Relaxed point defects in Ba4SrHf5O15 (R-3m)

Each is one defect in a periodic cell, named by the atoms that it adds and removes. Nearby atoms may have rearranged, and its site needn't be the most stable one. Unless it was free, the lattice is the bulk crystal's, which may come from another functional.

Hf in place of one O atom (Ba12Hf16O44Sr3, charge +6), loosely relaxed in r2SCAN:
75
Lattice="-8.8381 -5.1027 0 -8.8381 5.1027 0 -2.946 -1.7009 -12.0203" pbc="T T T"
Sr -8.721 -1.746 -11.98
O -10.499 -4.361 -11.865
O -13.671 0.354 -11.942
O -7.494 0.741 -11.916
Sr -11.692 3.363 -11.91
Sr -15.459 -2.171 -11.355
Hf -8.861 -5.083 -10.766
Hf -11.794 -0.042 -10.797
Hf -6 -0.14 -10.697
O -10.271 -0.893 -9.827
O -4.305 -0.804 -9.811
O -8.911 -3.406 -9.655
O -13.2 -1.029 -9.654
O -11.887 1.659 -9.742
O -14.782 -3.514 -9.558
O -19.133 -0.962 -9.636
O -7.336 -1.03 -9.65
O -16.222 -0.832 -9.576
Ba -14.77 1.605 -9.594
Ba -11.824 -3.45 -9.53
Ba -8.982 1.651 -9.489
Hf -8.878 -1.761 -8.417
Hf -2.978 -1.699 -8.436
Hf -14.707 -1.724 -8.328
O -4.469 -2.549 -7.289
Ba -11.81 -0.018 -7.302
O -8.846 -0.003 -7.3
O -11.78 -5.113 -7.242
O -16.218 -2.553 -7.208
O -13.271 -2.565 -7.158
O -7.426 -2.588 -7.227
O -10.363 -2.512 -7.233
Ba -17.691 -0.041 -7.207
O -14.683 -0.018 -7.216
Ba -5.895 -0.012 -7.181
O -10.377 2.464 -7.228
Hf -5.94 -3.372 -6.063
Hf -8.836 1.677 -6.063
Hf -11.775 -3.43 -5.999
Ba -14.757 -1.726 -4.887
Ba -8.768 -1.743 -4.915
Ba -2.918 -1.646 -4.888
O -10.314 -4.267 -4.773
O -7.37 -4.225 -4.817
O -5.876 -1.698 -4.84
O -10.181 0.688 -4.776
O -4.381 0.824 -4.817
O -13.299 0.881 -4.791
O -7.308 0.851 -4.842
O -8.865 3.42 -4.845
O -11.786 -1.733 -4.697
Hf -11.838 0.061 -3.886
Hf -8.821 -5.065 -3.619
Hf -5.817 -0.018 -3.647
Ba -8.497 1.93 -2.688
O -4.293 -0.912 -2.487
O -15.989 -0.794 -2.511
O -11.257 1.695 -2.505
Ba -11.792 -3.386 -2.381
O -8.884 -3.329 -2.4
O -7.265 -0.898 -2.394
Ba -14.669 1.674 -2.431
O -5.779 1.722 -2.381
O -10.103 4.247 -2.197
O -12.419 -0.519 -1.998
Hf -8.581 -1.799 -1.192
Hf -2.932 -1.603 -1.221
Hf -14.857 -1.767 -1.107
Hf -10.738 0.453 -1.049
O -10.503 -1.617 -0.512
O -8.815 0.277 -0.518
O -4.57 -2.443 -0.097
O -7.571 2.719 -0.095
O -14.764 -0.011 -0.015
O -2.852 0.016 -0.035

Hf in place of one O atom (Ba12Hf16O44Sr3, charge -2, atomic moments summing to 1.5 μB), loosely relaxed in r2SCAN:
75
Lattice="-8.8381 -5.1027 0 -8.8381 5.1027 0 -2.946 -1.7009 -12.0203" pbc="T T T"
O -13.081 -4.627 -11.993
O -17.839 -1.749 -11.972
O -6.092 -1.744 -11.984
Sr -11.778 3.321 -12.009
O -11.626 -1.813 -11.92
O -13.211 1.045 -11.947
Sr -15.386 -1.972 -11.666
Hf -5.877 -0.081 -10.852
Hf -11.794 -0.028 -10.866
Hf -8.908 -5.071 -10.837
O -10.408 -5.88 -9.662
O -14.685 -3.4 -9.674
Ba -11.812 -3.394 -9.666
Ba -14.736 1.657 -9.652
O -11.702 1.732 -9.652
O -8.807 -3.394 -9.641
O -4.499 -0.955 -9.587
O -16.265 -0.887 -9.572
O -10.289 -0.877 -9.618
O -7.389 -0.819 -9.617
Ba -8.911 1.628 -9.616
O -13.253 -0.803 -9.547
Hf -14.719 -1.706 -8.416
Hf -8.834 -1.708 -8.448
Hf -11.794 3.392 -8.445
O -8.856 0.006 -7.251
O -10.257 2.601 -7.268
O -11.817 -5.103 -7.233
O -16.169 -2.599 -7.245
O -10.295 -2.571 -7.221
O -13.25 -2.538 -7.194
O -7.333 -2.537 -7.235
Ba -17.669 0.001 -7.22
O -14.763 -0.025 -7.204
Ba -11.77 -0.009 -7.201
Ba -5.887 -0.017 -7.228
O -13.212 2.491 -7.215
Hf -8.835 1.695 -6.064
Hf -11.763 -3.418 -6.009
Hf -14.707 1.682 -6.011
O -10.305 -4.302 -4.859
O -7.308 0.799 -4.913
O -10.323 0.875 -4.908
O -8.791 3.441 -4.871
O -7.363 -4.237 -4.826
Ba -14.658 -1.673 -4.826
O -11.712 -1.744 -4.75
Ba -8.81 -1.677 -4.837
O -5.843 -1.711 -4.836
O -13.27 0.837 -4.819
O -4.384 0.838 -4.82
Ba -11.762 3.359 -4.807
Hf -8.849 -5.055 -3.605
Hf -5.837 -0.051 -3.608
Hf -11.732 -0.026 -3.526
Ba -8.474 1.837 -2.745
O -8.873 -3.301 -2.54
O -11.835 1.781 -2.508
Ba -11.791 -3.417 -2.354
O -7.271 -0.862 -2.388
O -13.366 -0.815 -2.423
O -4.424 -0.849 -2.398
O -1.458 -0.765 -2.363
O -16.232 -0.744 -2.356
Ba -14.716 1.698 -2.406
O -5.821 1.705 -2.449
Hf -14.771 -1.722 -1.235
Hf -8.87 -1.713 -1.211
Hf -11.777 3.37 -1.188
Hf -10.347 0.748 -1.145
Sr -5.94 -0.053 -0.059
O -7.285 -2.482 -0.025
O -13.26 2.45 -0.001
O -7.331 2.465 -0.037
O -4.421 2.534 -0.02

Hf in place of one O atom (Ba12Hf16O44Sr3, charge -4), loosely relaxed in r2SCAN:
75
Lattice="-8.8381 -5.1027 0 -8.8381 5.1027 0 -2.946 -1.7009 -12.0203" pbc="T T T"
O -13.154 -4.571 -12.016
O -6.02 -1.782 -11.971
O -17.898 -1.734 -11.958
O -11.677 -1.806 -11.862
O -13.177 1.052 -11.91
Sr -15.446 -2.08 -11.75
Hf -8.926 -5.064 -10.863
Hf -5.887 -0.098 -10.862
Hf -11.763 -0.001 -10.849
O -14.694 -3.411 -9.677
Ba -11.816 -3.405 -9.682
O -8.84 -3.375 -9.658
Ba -14.741 1.645 -9.677
O -11.669 1.752 -9.65
O -10.376 -5.868 -9.603
O -16.245 -0.875 -9.613
O -10.283 -0.854 -9.577
O -4.467 -0.944 -9.591
O -7.38 -0.842 -9.607
Ba -8.905 1.632 -9.596
O -13.232 -0.775 -9.512
Hf -14.721 -1.705 -8.452
Hf -8.831 -1.714 -8.439
Hf -11.785 3.392 -8.44
O -16.171 -2.604 -7.254
O -7.318 -2.573 -7.28
O -10.259 2.583 -7.268
O -11.814 -5.118 -7.221
O -13.253 -2.561 -7.226
O -10.291 -2.581 -7.211
Ba -17.671 -0.01 -7.224
O -14.775 -0.042 -7.204
Ba -11.774 -0.015 -7.191
O -8.811 -0.011 -7.234
Ba -5.893 -0.014 -7.224
O -13.215 2.482 -7.226
Hf -11.778 -3.422 -6.01
Hf -14.715 1.678 -6.015
Hf -8.839 1.69 -6.034
O -10.358 0.847 -4.968
O -7.388 -4.219 -4.856
O -5.865 -1.714 -4.859
O -7.339 0.818 -4.859
O -4.42 0.823 -4.868
O -8.809 3.451 -4.9
O -10.34 -4.3 -4.845
O -11.776 -1.756 -4.78
Ba -14.65 -1.675 -4.849
Ba -8.816 -1.653 -4.797
O -13.284 0.818 -4.836
Ba -11.76 3.357 -4.791
Hf -8.84 -5.032 -3.594
Hf -5.831 -0.052 -3.585
Hf -11.728 -0.045 -3.517
O -11.803 1.766 -2.552
Ba -8.386 2.001 -2.63
O -8.873 -3.297 -2.521
O -4.367 -0.887 -2.453
Ba -11.786 -3.456 -2.361
Ba -5.886 -3.394 -2.407
O -13.325 -0.823 -2.403
O -1.424 -0.775 -2.351
O -16.185 -0.645 -2.372
O -5.735 1.659 -2.442
O -7.215 -0.886 -2.34
Hf -14.772 -1.719 -1.237
Hf -8.909 -1.653 -1.231
Hf -11.753 3.328 -1.189
Hf -10.328 0.795 -1.136
Sr -5.911 -0.015 -0.059
Sr -8.837 -5.086 -0.01
O -7.397 -2.55 -0.006
O -4.509 -2.569 -0.032
O -7.298 2.434 -0.012
O -4.451 2.405 -0.016

Hf in place of one O atom (Ba12Hf16O44Sr3, charge +3, atomic moments summing to 0.8 μB), loosely relaxed in r2SCAN:
75
Lattice="-8.8381 -5.1027 0 -8.8381 5.1027 0 -2.946 -1.7009 -12.0203" pbc="T T T"
O -17.79 -1.695 -11.991
Sr -11.653 3.308 -11.984
O -10.506 -4.369 -11.907
O -7.498 0.715 -11.923
Sr -15.536 -2.11 -11.349
Hf -8.903 -5.049 -10.777
Hf -5.961 -0.095 -10.766
Hf -11.776 -0.014 -10.85
O -4.312 -0.764 -9.77
O -8.94 -3.364 -9.664
O -7.308 -0.997 -9.675
O -13.263 -0.925 -9.665
O -10.269 -0.823 -9.715
O -11.859 1.723 -9.745
Ba -11.842 -3.373 -9.619
O -19.142 -0.892 -9.609
Ba -14.737 1.625 -9.637
O -14.791 -3.485 -9.548
O -16.255 -0.789 -9.531
Ba -8.986 1.65 -9.53
Hf -2.962 -1.686 -8.451
Hf -8.855 -1.729 -8.422
Hf -14.708 -1.703 -8.337
O -7.38 -2.583 -7.254
O -4.441 -2.546 -7.266
Ba -11.789 0.009 -7.277
O -8.797 0.007 -7.28
O -10.328 2.51 -7.259
O -11.78 -5.107 -7.244
O -16.191 -2.542 -7.187
O -13.245 -2.546 -7.193
O -10.322 -2.514 -7.221
Ba -17.687 -0.026 -7.215
O -14.677 -0.009 -7.201
Ba -5.888 -0.007 -7.201
Hf -8.829 1.689 -6.05
Hf -11.762 -3.439 -6.026
Hf -5.911 -3.385 -6.037
Ba -14.737 -1.722 -4.866
Ba -8.79 -1.702 -4.871
O -10.324 0.803 -4.9
Ba -11.739 3.405 -4.857
O -10.305 -4.272 -4.8
O -7.381 -4.223 -4.839
O -11.775 -1.751 -4.757
O -5.872 -1.698 -4.83
O -7.351 0.821 -4.811
O -4.4 0.839 -4.841
O -13.309 0.86 -4.753
O -8.838 3.398 -4.836
Hf -11.791 -0.017 -3.787
Hf -17.653 0.005 -3.629
Hf -5.806 -0.022 -3.634
Ba -8.567 1.852 -2.598
O -4.297 -0.872 -2.469
O -16.039 -0.797 -2.502
Ba -11.754 -3.388 -2.392
O -8.862 -3.406 -2.39
O -11.591 1.634 -2.402
Ba -14.612 1.654 -2.401
O -5.803 1.716 -2.413
O -7.174 -0.914 -2.325
O -10.168 4.207 -2.323
O -12.926 -0.762 -2.081
Hf -8.631 -1.782 -1.268
Hf -14.723 -1.707 -1.217
Hf -11.745 3.42 -1.211
Hf -10.654 0.258 -1.093
O -10.569 -1.757 -0.355
O -8.714 0.085 -0.175
O -10.39 2.234 -0.125
O -7.442 2.657 -0.085
O -4.518 -2.439 -0.023
Sr -5.879 0.049 -0.001
O -2.749 0.023 -0.046

Hf in place of one O atom (Ba12Hf16O44Sr3, charge +1, atomic moments summing to 0.8 μB), loosely relaxed in r2SCAN:
75
Lattice="-8.8381 -5.1027 0 -8.8381 5.1027 0 -2.946 -1.7009 -12.0203" pbc="T T T"
O -7.384 -4.153 -12.009
O -13.311 -4.146 -11.99
O -10.248 -4.108 -11.982
Sr -8.781 -1.829 -12.015
O -13.39 0.714 -11.98
O -10.46 1.192 -12.004
O -7.419 0.889 -11.933
Sr -12.577 2.925 -11.483
Hf -11.76 -0.059 -10.817
Hf -17.548 0.035 -10.816
Hf -5.954 0.036 -10.79
O -19.309 -1.098 -10.187
O -13.24 -0.999 -9.709
O -7.409 -0.922 -9.678
O -10.276 -0.841 -9.668
O -14.784 -3.456 -9.552
Ba -11.762 -3.444 -9.642
O -16.182 -0.905 -9.623
O -4.5 -0.879 -9.568
Ba -8.862 1.711 -9.639
O -8.94 -3.442 -9.538
Ba -14.835 1.624 -9.51
O -11.939 1.6 -9.515
Hf -14.696 -1.74 -8.422
Hf -8.84 -1.702 -8.415
Hf -11.779 3.374 -8.414
O -11.651 -5.085 -7.305
O -14.67 0.019 -7.257
O -10.234 2.609 -7.295
O -13.218 -2.564 -7.205
O -7.325 -2.556 -7.234
O -16.16 -2.514 -7.164
O -10.283 -2.508 -7.161
O -4.347 -2.506 -7.172
Ba -11.765 -0.024 -7.203
O -8.805 0.016 -7.224
Ba -5.88 -0.004 -7.2
Ba -17.622 0.011 -7.111
Hf -11.742 -3.407 -6.005
Hf -14.7 1.698 -6.02
Hf -8.8 1.709 -6.01
O -5.868 -1.678 -4.854
Ba -14.694 -1.702 -4.824
O -11.751 -1.724 -4.796
Ba -8.792 -1.703 -4.804
O -13.224 0.815 -4.821
O -4.389 0.845 -4.817
O -16.182 0.86 -4.823
O -10.303 0.867 -4.836
O -7.35 0.854 -4.812
Ba -11.721 3.413 -4.835
O -8.81 3.4 -4.765
O -10.277 -4.255 -4.748
Hf -11.716 -0.043 -3.613
Hf -5.887 0.008 -3.618
Hf -17.626 -0.02 -3.518
Ba -14.496 1.798 -2.617
Ba -11.717 -3.434 -2.388
O -7.31 -0.889 -2.418
O -10.245 -0.84 -2.409
O -4.391 -0.849 -2.438
O -16.033 -0.741 -2.402
O -11.775 1.666 -2.395
Ba -8.804 1.701 -2.385
O -5.949 1.665 -2.361
O -8.672 -3.46 -2.274
O -13.129 -0.916 -2.341
O -10.271 4.215 -2.339
Hf -14.617 -1.748 -1.217
Hf -8.784 -1.698 -1.178
Hf -11.814 3.359 -1.246
Hf -16.301 0.58 -0.575
O -8.716 0.074 -0.08
Sr -11.65 -0.017 -0.048
O -3.063 0.027 -0.036

Hf in place of one O atom (Ba12Hf16O44Sr3, charge +5, atomic moments summing to 0.6 μB), loosely relaxed in r2SCAN:
75
Lattice="-8.8381 -5.1027 0 -8.8381 5.1027 0 -2.946 -1.7009 -12.0203" pbc="T T T"
O -17.717 -1.709 -12.019
Sr -8.76 -1.723 -12.001
O -10.504 -4.388 -11.892
O -7.493 0.742 -11.919
Sr -11.7 3.343 -11.916
Sr -15.46 -2.128 -11.333
Hf -8.879 -5.071 -10.768
Hf -11.813 -0.044 -10.831
Hf -5.986 -0.123 -10.73
O -10.287 -0.871 -9.784
O -4.315 -0.781 -9.785
O -11.887 1.684 -9.758
O -8.933 -3.392 -9.659
O -13.247 -0.987 -9.672
O -7.333 -1.023 -9.677
Ba -11.833 -3.423 -9.557
O -19.141 -0.944 -9.637
Ba -14.758 1.61 -9.615
O -14.792 -3.507 -9.547
O -16.247 -0.82 -9.547
Ba -8.998 1.641 -9.504
Hf -8.874 -1.746 -8.423
Hf -2.976 -1.691 -8.444
Hf -14.707 -1.713 -8.319
O -4.448 -2.55 -7.271
Ba -11.797 -0.005 -7.309
O -8.827 0.008 -7.304
O -11.782 -5.103 -7.247
O -7.405 -2.574 -7.241
O -16.196 -2.546 -7.186
O -13.253 -2.548 -7.171
O -10.344 -2.509 -7.221
Ba -17.69 -0.024 -7.206
O -14.679 -0.01 -7.214
Ba -5.902 -0.014 -7.181
O -10.349 2.498 -7.249
Hf -5.936 -3.373 -6.056
Hf -8.832 1.686 -6.059
Hf -11.767 -3.429 -5.999
Ba -14.759 -1.728 -4.867
Ba -8.776 -1.713 -4.895
Ba -2.907 -1.659 -4.869
O -10.265 0.761 -4.867
O -10.316 -4.283 -4.784
O -7.381 -4.217 -4.835
O -5.868 -1.704 -4.826
O -13.315 0.841 -4.78
O -7.341 0.832 -4.815
O -4.399 0.832 -4.833
O -8.845 3.41 -4.833
O -11.774 -1.74 -4.704
Hf -11.816 0.052 -3.863
Hf -8.81 -5.069 -3.619
Hf -5.817 -0.02 -3.635
Ba -8.562 1.885 -2.637
O -4.29 -0.877 -2.469
O -15.993 -0.784 -2.504
O -11.44 1.694 -2.488
Ba -11.769 -3.386 -2.382
O -8.881 -3.329 -2.426
Ba -14.633 1.678 -2.417
O -5.786 1.739 -2.404
O -7.199 -0.905 -2.329
O -10.108 4.235 -2.237
O -12.493 -0.592 -1.984
Hf -8.599 -1.788 -1.21
Hf -2.908 -1.645 -1.223
Hf -14.818 -1.751 -1.129
Hf -10.728 0.309 -1.129
O -10.528 -1.702 -0.436
O -8.796 0.18 -0.366
O -4.536 -2.447 -0.058
O -10.566 2.093 -0.062
O -7.52 2.693 -0.101
O -2.798 0.013 -0.034

Hf in place of one O atom (Ba12Hf16O44Sr3, charge -1, atomic moments summing to 0.8 μB), loosely relaxed in r2SCAN:
75
Lattice="-8.8381 -5.1027 0 -8.8381 5.1027 0 -2.946 -1.7009 -12.0203" pbc="T T T"
O -13.079 -4.609 -12.001
O -11.716 -1.772 -11.977
O -17.828 -1.74 -11.977
O -6.126 -1.73 -11.995
Sr -11.765 3.317 -12.008
O -13.219 1.061 -11.932
Sr -15.414 -1.998 -11.604
Hf -8.907 -5.063 -10.834
Hf -5.875 -0.085 -10.844
Hf -11.797 -0.004 -10.85
O -10.414 -5.88 -9.68
O -14.686 -3.405 -9.67
Ba -11.807 -3.393 -9.659
O -10.289 -0.894 -9.651
O -8.795 -3.398 -9.638
O -4.497 -0.968 -9.603
O -16.275 -0.887 -9.561
O -13.268 -0.818 -9.589
O -7.387 -0.82 -9.616
Ba -8.917 1.626 -9.602
Ba -14.742 1.656 -9.641
O -11.694 1.718 -9.629
Hf -14.719 -1.707 -8.404
Hf -8.833 -1.71 -8.45
Hf -11.794 3.395 -8.442
O -8.865 0.009 -7.262
O -10.257 2.607 -7.26
O -11.819 -5.098 -7.245
O -16.168 -2.596 -7.239
O -10.297 -2.567 -7.225
O -13.246 -2.531 -7.196
O -7.338 -2.535 -7.224
Ba -17.666 -0.001 -7.221
O -14.744 -0.023 -7.206
Ba -11.77 -0.01 -7.204
Ba -5.886 -0.02 -7.229
O -13.211 2.498 -7.209
Hf -8.835 1.691 -6.071
Hf -11.761 -3.424 -6.014
Hf -14.703 1.684 -6.012
O -10.303 -4.31 -4.861
O -7.31 0.794 -4.913
O -10.32 0.856 -4.905
O -8.794 3.422 -4.851
Ba -14.657 -1.675 -4.834
Ba -8.8 -1.681 -4.85
O -5.848 -1.715 -4.831
O -4.384 0.836 -4.817
O -16.195 0.853 -4.827
O -13.259 0.851 -4.797
Ba -11.761 3.357 -4.811
O -11.709 -1.75 -4.747
Hf -8.848 -5.057 -3.613
Hf -5.835 -0.057 -3.615
Hf -11.729 -0.042 -3.552
Ba -8.456 1.845 -2.764
O -8.865 -3.3 -2.547
O -11.745 1.76 -2.475
Ba -11.797 -3.419 -2.36
O -7.285 -0.858 -2.394
O -4.422 -0.867 -2.405
O -13.356 -0.814 -2.425
O -16.23 -0.749 -2.356
Ba -14.71 1.694 -2.409
O -5.838 1.704 -2.446
O -1.454 -0.757 -2.346
Hf -14.768 -1.717 -1.236
Hf -8.858 -1.735 -1.229
Hf -11.774 3.398 -1.178
Hf -10.378 0.745 -1.127
O -7.273 -2.432 -0.017
Sr -5.932 -0.029 -0.043
O -13.231 2.42 -0.007
O -7.354 2.48 -0.048
O -4.435 2.539 -0.014

Hf in place of one O atom (Ba12Hf16O44Sr3, charge -3, atomic moments summing to 0.7 μB), loosely relaxed in r2SCAN:
75
Lattice="-8.8381 -5.1027 0 -8.8381 5.1027 0 -2.946 -1.7009 -12.0203" pbc="T T T"
O -13.07 -4.645 -11.984
O -17.809 -1.744 -11.98
O -6.083 -1.748 -11.977
O -16.207 0.756 -12.006
O -13.198 1.046 -11.959
O -11.582 -1.808 -11.929
Sr -15.345 -1.911 -11.595
Hf -5.876 -0.071 -10.856
Hf -11.793 -0.033 -10.88
Hf -8.91 -5.073 -10.836
O -10.427 -5.895 -9.685
Ba -11.811 -3.394 -9.674
Ba -14.731 1.669 -9.652
O -14.684 -3.417 -9.646
O -8.823 -3.387 -9.647
O -4.517 -0.956 -9.565
O -10.319 -0.876 -9.588
O -13.29 -0.821 -9.588
O -7.414 -0.814 -9.64
Ba -8.918 1.625 -9.615
O -11.725 1.725 -9.648
O -16.29 -0.873 -9.529
Hf -8.84 -1.705 -8.45
Hf -14.723 -1.701 -8.401
Hf -11.799 3.39 -8.45
O -10.261 2.604 -7.275
O -11.817 -5.102 -7.236
Ba -8.834 -5.098 -7.213
O -16.168 -2.606 -7.244
O -10.286 -2.585 -7.222
O -13.238 -2.525 -7.192
O -7.325 -2.533 -7.249
O -14.753 -0.024 -7.197
Ba -11.769 -0.007 -7.205
O -8.857 0.001 -7.246
Ba -5.889 -0.009 -7.228
O -13.21 2.486 -7.215
Hf -8.833 1.696 -6.063
Hf -11.761 -3.413 -6.005
Hf -14.706 1.687 -6.006
O -10.311 -4.305 -4.862
O -7.297 0.796 -4.93
O -10.327 0.891 -4.908
O -8.782 3.452 -4.886
O -7.368 -4.226 -4.826
Ba -14.654 -1.664 -4.818
O -11.69 -1.733 -4.768
Ba -8.808 -1.684 -4.827
O -5.83 -1.705 -4.844
O -13.268 0.839 -4.826
O -4.383 0.852 -4.817
Ba -11.768 3.362 -4.802
Hf -8.852 -5.063 -3.599
Hf -5.839 -0.048 -3.603
Hf -11.73 -0.015 -3.527
Ba -8.481 1.791 -2.777
O -8.881 -3.318 -2.529
O -13.378 -0.84 -2.471
O -11.874 1.779 -2.506
O -7.277 -0.88 -2.409
O -4.435 -0.854 -2.383
O -16.237 -0.761 -2.354
O -1.468 -0.774 -2.381
Ba -14.72 1.7 -2.398
O -5.818 1.687 -2.419
Ba -11.794 -3.414 -2.346
Hf -14.753 -1.718 -1.228
Hf -8.876 -1.713 -1.207
Hf -10.345 0.747 -1.158
Hf -11.778 3.363 -1.188
Sr -5.946 -0.071 -0.075
O -13.215 -2.525 -0.023
O -7.284 -2.492 -0.039
O -7.3 2.475 -0.004
Sr -8.824 5.012 -0.01

Hf in place of one Ba atom (Ba11Hf16O45Sr3, charge +2), loosely relaxed in r2SCAN:
75
Lattice="-8.8381 -5.1027 0 -8.8381 5.1027 0 -2.946 -1.7009 -12.0203" pbc="T T T"
O -10.363 -4.335 -11.937
O -17.366 -1.716 -11.92
O -7.534 0.575 -11.918
Hf -5.858 -0.082 -10.851
Hf -11.819 0.011 -10.857
Hf -17.628 0.011 -10.849
O -10.1 -0.837 -9.806
O -4.174 -0.705 -9.832
Ba -11.787 -3.415 -9.655
O -15.835 -0.339 -9.694
O -11.725 1.688 -9.66
O -14.869 -3.396 -9.64
O -13.092 -1.012 -9.608
Ba -8.894 1.703 -9.647
O -8.603 -3.446 -9.51
O -6.975 -1.38 -9.493
O -18.987 -0.914 -9.548
Hf -6.513 -3.46 -8.908
Hf -14.708 -1.7 -8.478
Hf -3.005 -1.726 -8.514
Hf -8.926 -1.652 -8.431
O -4.816 -2.59 -7.69
O -14.776 0.181 -7.416
O -7.459 -2.771 -7.257
O -10.368 -2.511 -7.302
O -16.298 -2.417 -7.309
O -8.755 0.003 -7.283
O -11.867 -5.136 -7.214
O -13.343 -2.498 -7.172
Ba -11.826 0.014 -7.225
Ba -5.886 0.037 -7.203
O -10.462 2.503 -7.154
Ba -8.99 -5.175 -7.12
Hf -11.822 -3.396 -6
Hf -8.857 1.719 -6.014
Hf -14.731 1.696 -5.9
O -5.842 -1.665 -4.908
O -13.213 0.851 -4.905
O -7.353 0.862 -4.853
O -10.303 -4.244 -4.823
Ba -14.742 -1.732 -4.761
O -11.753 -1.693 -4.823
Ba -8.863 -1.689 -4.761
O -10.281 0.833 -4.806
O -16.168 0.858 -4.786
O -4.426 0.901 -4.796
O -8.809 3.406 -4.808
Ba -2.905 -1.676 -4.731
Hf -11.759 -0.01 -3.575
Hf -5.887 0.012 -3.588
Hf -17.668 -0.008 -3.539
Ba -11.782 -3.411 -2.385
O -13.196 -0.914 -2.361
O -7.308 -0.93 -2.401
O -16.141 -0.763 -2.354
O -10.264 -0.794 -2.401
O -4.378 -0.789 -2.436
O -11.857 1.685 -2.388
Ba -8.834 1.705 -2.389
O -5.954 1.689 -2.373
O -10.257 4.176 -2.399
O -8.884 -3.422 -2.349
Ba -14.715 1.697 -2.337
Hf -8.847 -1.706 -1.171
Hf -14.715 -1.725 -1.15
Hf -2.968 -1.703 -1.144
O -4.589 -2.333 -0.089
Sr -5.939 -0.014 -0.09
O -2.721 0.05 -0.108
O -10.451 -2.358 -0.019
Sr -11.714 0.01 -0.038
O -8.68 0.015 -0.043
O -10.391 2.392 -0.02
O -7.477 2.738 -0.034
Sr -8.92 5.021 -0.008

Hf in place of one Ba atom (Ba11Hf16O45Sr3, charge +1, atomic moments summing to 0.6 μB), loosely relaxed in r2SCAN:
75
Lattice="-8.8381 -5.1027 0 -8.8381 5.1027 0 -2.946 -1.7009 -12.0203" pbc="T T T"
O -10.421 -4.424 -11.987
O -17.395 -1.723 -11.967
O -7.503 0.621 -11.973
Hf -17.708 -0.036 -10.901
Hf -5.884 -0.1 -10.832
Hf -11.837 0.018 -10.845
O -13.134 -1.048 -9.667
O -10.176 -0.821 -9.742
O -4.239 -0.72 -9.74
O -15.951 -0.527 -9.722
O -14.854 -3.401 -9.638
Ba -11.768 -3.428 -9.641
O -8.69 -3.447 -9.582
O -7.211 -1.131 -9.604
O -19.016 -0.929 -9.594
O -11.725 1.673 -9.613
Ba -8.873 1.702 -9.638
Hf -6.667 -3.714 -9.044
Hf -14.686 -1.751 -8.47
Hf -11.831 3.369 -8.465
Hf -8.891 -1.62 -8.439
O -14.693 0.215 -7.517
O -7.312 -2.645 -7.348
O -8.768 0.018 -7.258
O -11.779 -5.067 -7.247
O -13.298 -2.49 -7.181
O -10.307 -2.511 -7.245
O -4.433 -2.472 -7.2
O -16.225 -2.425 -7.247
Ba -11.811 0.043 -7.219
Ba -5.866 -0.015 -7.213
O -10.336 2.552 -7.187
Ba -8.973 -5.159 -7.126
Hf -11.793 -3.392 -6
Hf -5.86 -3.375 -5.952
Hf -8.836 1.724 -6.004
O -16.203 0.849 -4.857
O -13.279 0.775 -4.867
O -10.316 -4.272 -4.814
Ba -14.735 -1.723 -4.762
O -11.737 -1.699 -4.804
Ba -8.857 -1.689 -4.77
O -5.901 -1.702 -4.825
Ba -2.934 -1.687 -4.774
O -7.354 0.836 -4.84
O -10.31 0.858 -4.821
O -4.435 0.875 -4.821
O -8.798 3.399 -4.789
Hf -17.669 0 -3.552
Hf -11.778 -0.002 -3.576
Hf -5.891 0.004 -3.575
Ba -11.783 -3.41 -2.389
O -8.906 -3.396 -2.385
Ba -5.889 -3.394 -2.39
O -13.197 -0.921 -2.367
O -7.308 -0.92 -2.379
O -10.272 -0.759 -2.385
O -4.378 -0.775 -2.413
O -16.142 -0.744 -2.363
O -11.895 1.707 -2.415
Ba -8.846 1.709 -2.386
O -5.971 1.7 -2.388
O -10.246 4.177 -2.387
Hf -14.722 -1.72 -1.168
Hf -8.86 -1.69 -1.176
Hf -2.967 -1.705 -1.138
O -4.588 -2.339 -0.056
O -2.71 0.069 -0.13
O -10.375 2.341 -0.082
O -10.437 -2.346 -0.002
Sr -11.738 -0.021 0.001
O -8.62 0.003 -0.019
Sr -5.924 0.022 -0.035
O -7.471 2.739 -0.017
Sr -8.938 5.042 0
